Relaxed structures: P-31c Ti6O(0001) on Fm-3m Li3Sb(110)

5 cells of Ti6O(0001) on 4 of Li3Sb(110), with [1-100] along [1-10]; the film is strained by +4.5% and +2.4% in the plane and −1.4% along its normal. The learned potential PET-MAD placed the film on the substrate, for up to three pairs of terminations. DFT then relaxed up to 6 Å on each side of the interface, with the rest of the substrate held and the rest of the film rigid, and the same atoms of each slab alone.

The interface (120 Li, 15 O, 40 Sb and 90 Ti atoms), relaxed in r2SCAN+rVV10:
265
Lattice="-9.2287 0 0 -4.6144 -13.0514 0 0 0 50.4" pbc="T T F"
Sb -11.531 -13.047 7.432
Sb -6.916 -13.047 7.432
Li -9.223 -11.644 7.372
Li -4.608 -11.644 7.372
Li -9.222 -7.932 7.379
Li -4.608 -7.932 7.379
Sb -11.531 -6.521 7.432
Sb -6.916 -6.521 7.432
Li -9.223 -5.118 7.372
Li -4.608 -5.118 7.372
Li -9.222 -1.406 7.379
Li -4.608 -1.406 7.379
Li -11.529 -9.791 7.702
Li -6.914 -9.791 7.702
Li -6.914 -3.265 7.702
Li -2.3 -3.265 7.702
Sb -9.227 -9.786 9.605
Sb -4.613 -9.786 9.605
Sb -9.227 -3.261 9.605
Sb -4.613 -3.261 9.605
Li -11.535 -11.479 9.732
Li -6.92 -11.479 9.732
Li -11.535 -8.096 9.731
Li -6.921 -8.096 9.731
Li -9.232 -6.526 9.714
Li -4.617 -6.526 9.714
Li -6.92 -4.953 9.732
Li -2.306 -4.953 9.732
Li -6.921 -1.57 9.731
Li -2.307 -1.57 9.731
Li -4.617 0 9.714
Li -0.003 0 9.714
Li -9.229 -11.42 11.997
Li -4.614 -11.42 11.997
Li -11.536 -9.789 11.997
Li -6.921 -9.789 11.997
Li -9.229 -8.157 11.997
Li -4.614 -8.157 11.997
Sb -6.922 -6.526 11.997
Sb -2.307 -6.526 11.997
Li -9.229 -4.894 11.997
Li -4.614 -4.894 11.997
Li -6.921 -3.263 11.997
Li -2.307 -3.263 11.997
Li -9.229 -1.631 11.997
Li -4.614 -1.631 11.997
Sb -6.921 0 11.997
Sb -2.307 0 11.997
Li -11.536 -11.42 14.305
Li -6.922 -11.42 14.305
Sb -9.229 -9.789 14.305
Sb -4.614 -9.789 14.305
Li -11.536 -8.157 14.305
Li -6.921 -8.157 14.305
Li -9.229 -6.526 14.305
Li -4.614 -6.526 14.305
Li -6.921 -4.894 14.305
Li -2.307 -4.894 14.305
Sb -9.229 -3.263 14.305
Sb -4.614 -3.263 14.305
Li -6.921 -1.631 14.305
Li -2.307 -1.631 14.305
Li -4.614 0 14.305
Li 0 0 14.305
Li -9.229 -11.42 16.612
Li -4.614 -11.42 16.612
Li -11.536 -9.789 16.612
Li -6.921 -9.789 16.612
Li -9.229 -8.157 16.612
Li -4.614 -8.157 16.612
Sb -6.922 -6.526 16.612
Sb -2.307 -6.526 16.612
Li -9.229 -4.894 16.612
Li -4.614 -4.894 16.612
Li -6.921 -3.263 16.612
Li -2.307 -3.263 16.612
Li -9.229 -1.631 16.612
Li -4.614 -1.631 16.612
Sb -6.921 0 16.612
Sb -2.307 0 16.612
Li -11.536 -11.42 18.919
Li -6.922 -11.42 18.919
Sb -9.229 -9.789 18.919
Sb -4.614 -9.789 18.919
Li -11.536 -8.157 18.919
Li -6.921 -8.157 18.919
Li -9.229 -6.526 18.919
Li -4.614 -6.526 18.919
Li -6.921 -4.894 18.919
Li -2.307 -4.894 18.919
Sb -9.229 -3.263 18.919
Sb -4.614 -3.263 18.919
Li -6.921 -1.631 18.919
Li -2.307 -1.631 18.919
Li -4.614 0 18.919
Li 0 0 18.919
Li -9.229 -11.42 21.226
Li -4.614 -11.42 21.226
Li -11.536 -9.789 21.226
Li -6.921 -9.789 21.226
Li -9.229 -8.157 21.226
Li -4.614 -8.157 21.226
Sb -6.922 -6.526 21.226
Sb -2.307 -6.526 21.226
Li -9.229 -4.894 21.226
Li -4.614 -4.894 21.226
Li -6.921 -3.263 21.226
Li -2.307 -3.263 21.226
Li -9.229 -1.631 21.226
Li -4.614 -1.631 21.226
Sb -6.921 0 21.226
Sb -2.307 0 21.226
Li -11.536 -11.42 23.533
Li -6.922 -11.42 23.533
Sb -9.229 -9.789 23.533
Sb -4.614 -9.789 23.533
Li -11.536 -8.157 23.533
Li -6.921 -8.157 23.533
Li -9.229 -6.526 23.533
Li -4.614 -6.526 23.533
Li -6.921 -4.894 23.533
Li -2.307 -4.894 23.533
Sb -9.229 -3.263 23.533
Sb -4.614 -3.263 23.533
Li -6.921 -1.631 23.533
Li -2.307 -1.631 23.533
Li -4.614 0 23.533
Li 0 0 23.533
Li -6.908 -9.835 25.633
Li -6.924 -3.187 25.648
Sb -6.937 -12.983 25.774
Li -9.271 -11.422 25.79
Li -4.576 -11.427 25.832
Sb -11.501 -6.514 25.778
Li -9.274 -1.598 25.794
Li -4.572 -1.629 25.832
Sb -6.917 -0.059 25.772
Li -9.243 -8.196 25.857
Li -4.589 -8.153 25.88
Sb -6.944 -6.538 25.931
Li -9.225 -4.866 25.893
Li -4.602 -4.9 25.86
Li -2.314 -3.268 25.937
Li -11.546 -9.806 25.955
Li -9.179 -12.919 28.041
Li -6.738 -11.381 28.03
Li -11.604 -11.653 28.135
Li -11.541 -7.911 28.097
Li -2.166 -5.128 28.137
Li -6.705 -1.636 28.056
Li -2.394 -1.399 28.126
Li -9.189 -0.06 28.061
Sb -4.412 -9.834 28.222
Li -6.931 -8.468 28.177
Li -8.892 -6.682 28.226
Li -5.051 -6.481 28.158
Li -7.029 -4.624 28.157
Sb -4.411 -3.27 28.222
Sb -9.396 -10.027 28.268
Sb -9.355 -2.919 28.256
Ti -10.188 -11.808 30.64
Ti -4.162 -11.706 30.599
Ti -11.654 -9.142 30.594
Ti -8.687 -4.111 30.637
Ti -2.44 -3.758 30.565
Ti -4.16 -1.317 30.606
Ti -1 -1.212 30.648
Ti -7.193 -11.761 30.688
Ti -8.548 -8.967 30.686
Ti -5.6 -8.928 30.699
Ti -7.077 -6.495 30.723
Ti -3.947 -6.445 30.729
Ti -5.668 -4.01 30.67
Ti -7.24 -1.156 30.703
Ti -10.232 -6.51 30.774
Ti -11.815 -10.911 32.771
Ti -8.701 -10.896 32.799
Ti -5.577 -10.838 32.806
Ti -3.937 -8.296 32.802
Ti -4.056 -3.094 32.764
Ti -10.149 -3.042 32.795
Ti -7.207 -3.018 32.804
Ti -5.571 -0.46 32.846
Ti -2.611 -0.467 32.807
Ti -8.729 -0.419 32.836
Ti -10.164 -8.302 32.856
Ti -7.158 -8.264 32.917
Ti -8.607 -5.703 32.876
Ti -5.521 -5.715 32.88
Ti -2.511 -5.564 32.852
O -8.685 -12.604 34.029
O -4.046 -9.999 34.02
O -4.052 -4.765 34.044
O -8.684 -2.148 34.033
O -8.675 -7.403 34.08
Ti -13.273 -11.697 35.247
Ti -10.184 -11.722 35.226
Ti -7.185 -11.715 35.223
Ti -11.786 -9.13 35.239
Ti -5.529 -9.098 35.221
Ti -10.178 -6.505 35.237
Ti -8.67 -3.864 35.249
Ti -5.562 -3.877 35.217
Ti -2.575 -3.861 35.24
Ti -7.199 -1.269 35.237
Ti -0.959 -1.277 35.228
Ti -8.651 -9.105 35.28
Ti -7.176 -6.496 35.267
Ti -4.02 -6.478 35.263
Ti -4.054 -1.262 35.258
Ti -5.598 -10.909 37.447
Ti -10.213 -8.299 37.447
Ti -5.598 -5.688 37.447
Ti -10.213 -3.078 37.447
Ti -5.598 -0.468 37.447
Ti -11.692 -10.887 37.459
Ti -8.703 -10.894 37.464
Ti -7.078 -8.277 37.459
Ti -4.089 -8.283 37.464
Ti -8.703 -5.673 37.464
Ti -2.463 -5.666 37.459
Ti -7.078 -3.056 37.459
Ti -4.089 -3.063 37.464
Ti -8.703 -0.452 37.464
Ti -2.463 -0.446 37.459
O -5.587 -12.612 38.667
O -10.201 -10.002 38.667
O -5.587 -7.391 38.667
O -10.201 -4.781 38.667
O -5.587 -2.171 38.667
Ti -13.311 -11.731 39.852
Ti -10.206 -11.712 39.879
Ti -7.09 -11.736 39.862
Ti -11.704 -9.126 39.862
Ti -8.696 -9.121 39.852
Ti -5.591 -9.102 39.879
Ti -10.206 -6.492 39.879
Ti -7.09 -6.515 39.862
Ti -4.082 -6.511 39.852
Ti -8.696 -3.901 39.852
Ti -5.591 -3.881 39.879
Ti -2.476 -3.905 39.862
Ti -7.09 -1.295 39.862
Ti -4.082 -1.29 39.852
Ti -0.977 -1.271 39.879
Ti -8.651 -10.964 42.044
Ti -4.037 -8.353 42.044
Ti -8.651 -5.743 42.044
Ti -4.037 -3.133 42.044
Ti -8.651 -0.523 42.044
Ti -5.494 -10.851 42.07
Ti -11.829 -10.85 42.057
Ti -10.108 -8.241 42.07
Ti -7.214 -8.239 42.057
Ti -5.494 -5.631 42.07
Ti -2.6 -5.629 42.057
Ti -10.108 -3.02 42.07
Ti -7.214 -3.019 42.057
Ti -5.494 -0.41 42.07
Ti -2.6 -0.408 42.057
O -8.656 -12.625 43.036
O -4.042 -10.015 43.036
O -8.656 -7.405 43.036
O -4.042 -4.794 43.036
O -8.656 -2.184 43.036

The strained slab of P-31c Ti6O(0001) alone (15 O and 90 Ti atoms), relaxed in r2SCAN+rVV10:
105
Lattice="-9.2287 0 0 -4.6144 -13.0514 0 0 0 25.6" pbc="T T F"
Ti -13.283 -11.697 6.633
Ti -8.675 -9.088 6.633
Ti -4.061 -6.476 6.631
Ti -8.673 -3.864 6.631
Ti -4.054 -1.254 6.63
Ti -10.235 -11.699 6.661
Ti -7.104 -11.706 6.657
Ti -11.714 -9.094 6.656
Ti -5.624 -9.089 6.661
Ti -10.242 -6.482 6.661
Ti -7.093 -6.484 6.657
Ti -5.627 -3.875 6.662
Ti -2.479 -3.873 6.657
Ti -7.097 -1.266 6.657
Ti -1.01 -1.264 6.662
Ti -8.653 -10.904 8.75
Ti -4.04 -8.294 8.748
Ti -8.657 -5.685 8.744
Ti -4.042 -3.075 8.744
Ti -8.653 -0.465 8.747
Ti -11.795 -10.874 8.786
Ti -5.54 -10.882 8.786
Ti -10.156 -8.271 8.789
Ti -7.184 -8.266 8.785
Ti -5.541 -5.661 8.791
Ti -2.569 -5.655 8.785
Ti -10.155 -3.05 8.79
Ti -7.182 -3.046 8.786
Ti -5.54 -0.438 8.786
Ti -2.566 -0.434 8.787
O -8.668 -12.599 9.998
O -4.054 -9.988 9.997
O -8.67 -7.377 9.997
O -4.054 -4.767 9.997
O -8.667 -2.157 9.998
Ti -13.264 -11.697 11.216
Ti -10.166 -11.706 11.18
Ti -7.178 -11.704 11.192
Ti -11.793 -9.094 11.192
Ti -8.651 -9.087 11.216
Ti -5.552 -9.095 11.18
Ti -10.167 -6.484 11.18
Ti -7.179 -6.484 11.191
Ti -4.035 -6.477 11.217
Ti -8.649 -3.867 11.217
Ti -5.551 -3.874 11.181
Ti -2.565 -3.874 11.191
Ti -7.178 -1.264 11.192
Ti -4.035 -1.257 11.217
Ti -0.936 -1.264 11.181
Ti -11.685 -10.875 13.415
Ti -8.696 -10.882 13.419
Ti -5.591 -10.897 13.402
Ti -10.206 -8.287 13.402
Ti -7.071 -8.265 13.415
Ti -4.082 -8.271 13.419
Ti -8.696 -5.661 13.419
Ti -5.591 -5.676 13.402
Ti -2.456 -5.654 13.415
Ti -10.206 -3.066 13.402
Ti -4.082 -3.051 13.419
Ti -7.071 -3.044 13.415
Ti -5.591 -0.456 13.402
Ti -8.696 -0.441 13.419
Ti -2.456 -0.434 13.415
O -5.58 -12.6 14.622
O -10.194 -9.99 14.622
O -5.58 -7.38 14.622
O -10.194 -4.769 14.622
O -5.58 -2.159 14.622
Ti -13.303 -11.719 15.808
Ti -10.199 -11.7 15.835
Ti -7.083 -11.724 15.818
Ti -11.697 -9.114 15.818
Ti -8.689 -9.109 15.808
Ti -5.584 -9.09 15.835
Ti -10.199 -6.48 15.835
Ti -7.083 -6.504 15.818
Ti -4.075 -6.499 15.808
Ti -8.689 -3.889 15.808
Ti -5.584 -3.869 15.835
Ti -2.468 -3.893 15.818
Ti -7.083 -1.283 15.818
Ti -4.075 -1.278 15.808
Ti -0.97 -1.259 15.835
Ti -8.644 -10.952 18
Ti -11.821 -10.838 18.012
Ti -5.486 -10.839 18.026
Ti -4.03 -8.342 18
Ti -10.101 -8.229 18.026
Ti -7.207 -8.227 18.012
Ti -8.644 -5.731 18
Ti -5.486 -5.619 18.026
Ti -2.593 -5.617 18.012
Ti -4.03 -3.121 18
Ti -10.101 -3.009 18.026
Ti -7.207 -3.007 18.012
Ti -8.644 -0.511 18
Ti -5.486 -0.398 18.026
Ti -2.593 -0.397 18.012
O -8.649 -12.613 18.991
O -4.035 -10.003 18.991
O -8.649 -7.393 18.991
O -4.035 -4.783 18.991
O -8.649 -2.172 18.991

The interface (120 Li, 15 O, 40 Sb and 90 Ti atoms), relaxed in r2SCAN+rVV10:
265
Lattice="-9.2287 0 0 -4.6144 -13.0514 0 0 0 48" pbc="T T F"
Sb -11.531 -13.047 6.711
Sb -6.916 -13.047 6.711
Li -9.223 -11.644 6.65
Li -4.608 -11.644 6.65
Li -9.222 -7.932 6.657
Li -4.608 -7.932 6.657
Sb -11.531 -6.521 6.711
Sb -6.916 -6.521 6.711
Li -9.223 -5.118 6.65
Li -4.608 -5.118 6.65
Li -9.222 -1.406 6.657
Li -4.608 -1.406 6.657
Li -11.529 -9.791 6.98
Li -6.914 -9.791 6.98
Li -6.914 -3.265 6.98
Li -2.3 -3.265 6.98
Sb -9.227 -9.786 8.884
Sb -4.613 -9.786 8.884
Sb -9.227 -3.261 8.884
Sb -4.613 -3.261 8.884
Li -11.535 -11.479 9.011
Li -6.92 -11.479 9.011
Li -11.535 -8.096 9.009
Li -6.921 -8.096 9.009
Li -9.232 -6.526 8.992
Li -4.617 -6.526 8.992
Li -6.92 -4.953 9.011
Li -2.306 -4.953 9.011
Li -6.921 -1.57 9.009
Li -2.307 -1.57 9.009
Li -4.617 0 8.992
Li -0.003 0 8.992
Li -9.229 -11.42 11.276
Li -4.614 -11.42 11.276
Li -11.536 -9.789 11.276
Li -6.921 -9.789 11.276
Li -9.229 -8.157 11.276
Li -4.614 -8.157 11.276
Sb -6.922 -6.526 11.276
Sb -2.307 -6.526 11.276
Li -9.229 -4.894 11.276
Li -4.614 -4.894 11.276
Li -6.921 -3.263 11.276
Li -2.307 -3.263 11.276
Li -9.229 -1.631 11.276
Li -4.614 -1.631 11.276
Sb -6.921 0 11.276
Sb -2.307 0 11.276
Li -11.536 -11.42 13.583
Li -6.922 -11.42 13.583
Sb -9.229 -9.789 13.583
Sb -4.614 -9.789 13.583
Li -11.536 -8.157 13.583
Li -6.921 -8.157 13.583
Li -9.229 -6.526 13.583
Li -4.614 -6.526 13.583
Li -6.921 -4.894 13.583
Li -2.307 -4.894 13.583
Sb -9.229 -3.263 13.583
Sb -4.614 -3.263 13.583
Li -6.921 -1.631 13.583
Li -2.307 -1.631 13.583
Li -4.614 0 13.583
Li 0 0 13.583
Li -9.229 -11.42 15.89
Li -4.614 -11.42 15.89
Li -11.536 -9.789 15.89
Li -6.921 -9.789 15.89
Li -9.229 -8.157 15.89
Li -4.614 -8.157 15.89
Sb -6.922 -6.526 15.89
Sb -2.307 -6.526 15.89
Li -9.229 -4.894 15.89
Li -4.614 -4.894 15.89
Li -6.921 -3.263 15.89
Li -2.307 -3.263 15.89
Li -9.229 -1.631 15.89
Li -4.614 -1.631 15.89
Sb -6.921 0 15.89
Sb -2.307 0 15.89
Li -11.536 -11.42 18.198
Li -6.922 -11.42 18.198
Sb -9.229 -9.789 18.198
Sb -4.614 -9.789 18.198
Li -11.536 -8.157 18.198
Li -6.921 -8.157 18.198
Li -9.229 -6.526 18.198
Li -4.614 -6.526 18.198
Li -6.921 -4.894 18.198
Li -2.307 -4.894 18.198
Sb -9.229 -3.263 18.198
Sb -4.614 -3.263 18.198
Li -6.921 -1.631 18.198
Li -2.307 -1.631 18.198
Li -4.614 0 18.198
Li 0 0 18.198
Li -9.229 -11.42 20.505
Li -4.614 -11.42 20.505
Li -11.536 -9.789 20.505
Li -6.921 -9.789 20.505
Li -9.229 -8.157 20.505
Li -4.614 -8.157 20.505
Sb -6.922 -6.526 20.505
Sb -2.307 -6.526 20.505
Li -9.229 -4.894 20.505
Li -4.614 -4.894 20.505
Li -6.921 -3.263 20.505
Li -2.307 -3.263 20.505
Li -9.229 -1.631 20.505
Li -4.614 -1.631 20.505
Sb -6.921 0 20.505
Sb -2.307 0 20.505
Li -11.536 -11.42 22.812
Li -6.922 -11.42 22.812
Sb -9.229 -9.789 22.812
Sb -4.614 -9.789 22.812
Li -11.536 -8.157 22.812
Li -6.921 -8.157 22.812
Li -9.229 -6.526 22.812
Li -4.614 -6.526 22.812
Li -6.921 -4.894 22.812
Li -2.307 -4.894 22.812
Sb -9.229 -3.263 22.812
Sb -4.614 -3.263 22.812
Li -6.921 -1.631 22.812
Li -2.307 -1.631 22.812
Li -4.614 0 22.812
Li 0 0 22.812
Li -6.932 -9.785 24.93
Li -2.304 -3.287 25.048
Li -6.926 -3.087 25.026
Li -9.245 -1.617 25.036
Li -4.603 -1.619 25.037
Sb -6.924 -0.016 24.97
Sb -6.924 -13.048 25.108
Li -9.234 -11.446 25.065
Li -4.612 -11.438 25.065
Sb -2.308 -6.469 25.05
Li -4.557 -8.153 25.235
Li -9.287 -8.148 25.229
Sb -6.92 -6.609 25.221
Li -9.194 -4.925 25.169
Li -4.649 -4.92 25.169
Li -11.531 -9.94 25.258
Li -0.224 -0.03 27.246
Li -11.531 -8.072 27.274
Li -6.925 -4.405 27.284
Li -6.933 -1.355 27.284
Li -4.405 -0.047 27.254
Li -11.525 -11.793 27.402
Li -6.933 -11.375 27.425
Li -2.307 -4.98 27.368
Sb -9.135 -3.071 27.41
Sb -4.718 -3.062 27.421
Sb -9.51 -10.056 27.455
Sb -4.311 -10.062 27.459
Li -2.304 -1.734 27.464
Li -6.891 -8.873 27.675
Li -8.368 -6.372 27.679
Li -5.475 -6.349 27.678
O -6.9 -0.031 28.816
O -6.927 -5.373 28.855
O -11.524 -7.649 29.044
O -6.894 -10.441 29.075
O -2.29 -2.508 29.169
Ti -13.015 -12.174 29.923
Ti -10.028 -12.157 29.928
Ti -11.517 -9.436 29.897
Ti -8.423 -4.434 29.911
Ti -5.414 -4.438 29.919
Ti -8.343 -9.469 30.009
Ti -5.455 -9.469 30.04
Ti -3.777 -1.65 30.03
Ti -6.883 -1.634 29.994
Ti -0.803 -1.647 30.044
Ti -6.881 -12.069 30.119
Ti -10.087 -6.889 30.088
Ti -6.908 -6.906 30.136
Ti -3.765 -6.91 30.076
Ti -2.272 -4.171 30.125
Ti -11.552 -11.263 32.128
Ti -6.947 -3.458 32.138
Ti -8.488 -11.303 32.184
Ti -5.275 -11.297 32.207
Ti -9.949 -8.676 32.191
Ti -3.783 -8.694 32.186
Ti -8.452 -6.081 32.22
Ti -5.329 -6.064 32.234
Ti -3.903 -3.463 32.187
Ti -9.893 -3.447 32.206
Ti -8.412 -0.846 32.176
Ti -5.349 -0.797 32.189
Ti -6.95 -8.702 32.277
Ti -2.336 -6.038 32.255
Ti -2.344 -0.866 32.264
O -8.459 -12.998 33.416
O -3.807 -10.396 33.404
O -8.458 -7.786 33.427
O -3.84 -5.161 33.421
O -8.42 -2.552 33.404
Ti -13.059 -12.093 34.626
Ti -9.95 -12.123 34.613
Ti -6.937 -12.133 34.61
Ti -11.552 -9.523 34.61
Ti -8.444 -9.483 34.626
Ti -5.335 -9.512 34.613
Ti -9.95 -6.902 34.613
Ti -6.937 -6.912 34.61
Ti -3.83 -6.873 34.626
Ti -8.444 -4.262 34.626
Ti -5.335 -4.292 34.613
Ti -2.323 -4.302 34.61
Ti -6.937 -1.692 34.61
Ti -3.83 -1.652 34.626
Ti -0.721 -1.681 34.613
Ti -11.516 -11.309 36.831
Ti -8.411 -11.271 36.846
Ti -5.403 -11.278 36.841
Ti -10.017 -8.668 36.841
Ti -6.902 -8.698 36.831
Ti -3.796 -8.66 36.846
Ti -5.403 -6.057 36.841
Ti -2.287 -6.088 36.831
Ti -8.411 -6.05 36.846
Ti -6.901 -3.478 36.831
Ti -10.017 -3.447 36.841
Ti -3.796 -3.44 36.846
Ti -2.287 -0.868 36.831
Ti -8.411 -0.829 36.846
Ti -5.403 -0.837 36.841
O -11.518 -13.008 38.049
O -6.904 -10.398 38.049
O -11.518 -7.788 38.049
O -6.904 -5.177 38.049
O -2.289 -2.567 38.049
Ti -13.016 -12.121 39.234
Ti -10.03 -12.128 39.247
Ti -8.401 -9.511 39.234
Ti -5.415 -9.517 39.247
Ti -10.03 -6.907 39.247
Ti -3.787 -6.901 39.234
Ti -8.401 -4.291 39.234
Ti -5.415 -4.297 39.247
Ti -3.787 -1.68 39.234
Ti -0.801 -1.686 39.247
Ti -6.907 -12.099 39.269
Ti -11.521 -9.489 39.269
Ti -6.907 -6.878 39.269
Ti -2.292 -4.268 39.269
Ti -6.907 -1.658 39.269
Ti -11.53 -11.291 41.411
Ti -8.461 -11.275 41.389
Ti -5.341 -11.29 41.392
Ti -9.955 -8.68 41.392
Ti -6.916 -8.681 41.411
Ti -3.847 -8.665 41.389
Ti -8.461 -6.055 41.389
Ti -5.341 -6.069 41.392
Ti -2.301 -6.071 41.411
Ti -9.955 -3.459 41.392
Ti -6.916 -3.46 41.411
Ti -3.847 -3.445 41.389
Ti -2.301 -0.85 41.411
Ti -8.461 -0.834 41.389
Ti -5.341 -0.849 41.392

The strained slab of P-31c Ti6O(0001) alone (15 O and 90 Ti atoms), relaxed in r2SCAN+rVV10:
105
Lattice="-9.2287 0 0 -4.6144 -13.0514 0 0 0 25.6" pbc="T T F"
O -11.514 -12.996 6.646
O -6.9 -10.386 6.646
O -11.514 -7.776 6.646
O -6.9 -5.165 6.646
O -2.286 -2.555 6.646
Ti -12.982 -12.167 7.583
Ti -10.063 -12.154 7.6
Ti -6.892 -12.063 7.614
Ti -8.368 -9.556 7.583
Ti -11.507 -9.453 7.614
Ti -5.449 -9.544 7.6
Ti -10.064 -6.934 7.6
Ti -3.753 -6.946 7.583
Ti -6.892 -6.842 7.614
Ti -8.368 -4.336 7.583
Ti -5.449 -4.324 7.6
Ti -2.278 -4.232 7.614
Ti -3.753 -1.726 7.583
Ti -0.835 -1.713 7.6
Ti -6.892 -1.622 7.614
Ti -11.564 -11.287 9.791
Ti -8.443 -11.306 9.767
Ti -5.319 -11.28 9.782
Ti -9.934 -8.67 9.782
Ti -6.949 -8.677 9.791
Ti -3.829 -8.695 9.767
Ti -8.443 -6.085 9.767
Ti -5.319 -6.06 9.782
Ti -2.335 -6.067 9.791
Ti -6.949 -3.457 9.791
Ti -3.829 -3.475 9.767
Ti -9.934 -3.45 9.782
Ti -8.443 -0.865 9.767
Ti -5.319 -0.839 9.782
Ti -2.335 -0.846 9.791
O -8.444 -13.008 10.992
O -3.829 -10.397 10.992
O -8.444 -7.787 10.992
O -3.829 -5.177 10.992
O -8.444 -2.566 10.992
Ti -13.058 -12.101 12.203
Ti -9.949 -12.13 12.19
Ti -6.937 -12.141 12.187
Ti -11.551 -9.531 12.187
Ti -8.444 -9.491 12.203
Ti -5.335 -9.52 12.19
Ti -9.949 -6.91 12.19
Ti -6.937 -6.92 12.187
Ti -3.83 -6.881 12.203
Ti -8.444 -4.27 12.203
Ti -5.335 -4.3 12.19
Ti -2.323 -4.31 12.187
Ti -6.937 -1.7 12.187
Ti -3.83 -1.66 12.203
Ti -0.721 -1.689 12.19
Ti -11.516 -11.317 14.409
Ti -8.41 -11.279 14.423
Ti -5.402 -11.286 14.418
Ti -10.017 -8.676 14.418
Ti -6.901 -8.706 14.409
Ti -3.796 -8.668 14.423
Ti -8.41 -6.058 14.423
Ti -5.402 -6.065 14.418
Ti -2.287 -6.096 14.409
Ti -10.017 -3.455 14.418
Ti -6.901 -3.486 14.409
Ti -3.796 -3.448 14.423
Ti -2.287 -0.876 14.409
Ti -8.41 -0.837 14.423
Ti -5.402 -0.845 14.418
O -11.518 -13.016 15.626
O -6.903 -10.406 15.626
O -11.518 -7.796 15.626
O -6.903 -5.185 15.626
O -2.289 -2.575 15.626
Ti -13.015 -12.13 16.812
Ti -10.029 -12.136 16.825
Ti -6.906 -12.107 16.846
Ti -11.521 -9.497 16.846
Ti -8.401 -9.519 16.812
Ti -5.415 -9.525 16.825
Ti -10.029 -6.915 16.825
Ti -6.906 -6.886 16.846
Ti -3.787 -6.909 16.812
Ti -8.401 -4.299 16.812
Ti -5.415 -4.305 16.825
Ti -2.292 -4.276 16.846
Ti -6.906 -1.666 16.846
Ti -3.787 -1.688 16.812
Ti -0.801 -1.694 16.825
Ti -11.53 -11.299 18.989
Ti -8.461 -11.283 18.966
Ti -5.341 -11.298 18.97
Ti -9.955 -8.688 18.97
Ti -6.915 -8.689 18.989
Ti -3.846 -8.673 18.966
Ti -8.461 -6.063 18.966
Ti -5.341 -6.077 18.97
Ti -2.301 -6.079 18.989
Ti -9.955 -3.467 18.97
Ti -6.915 -3.468 18.989
Ti -3.846 -3.452 18.966
Ti -5.341 -0.857 18.97
Ti -2.301 -0.858 18.989
Ti -8.461 -0.842 18.966
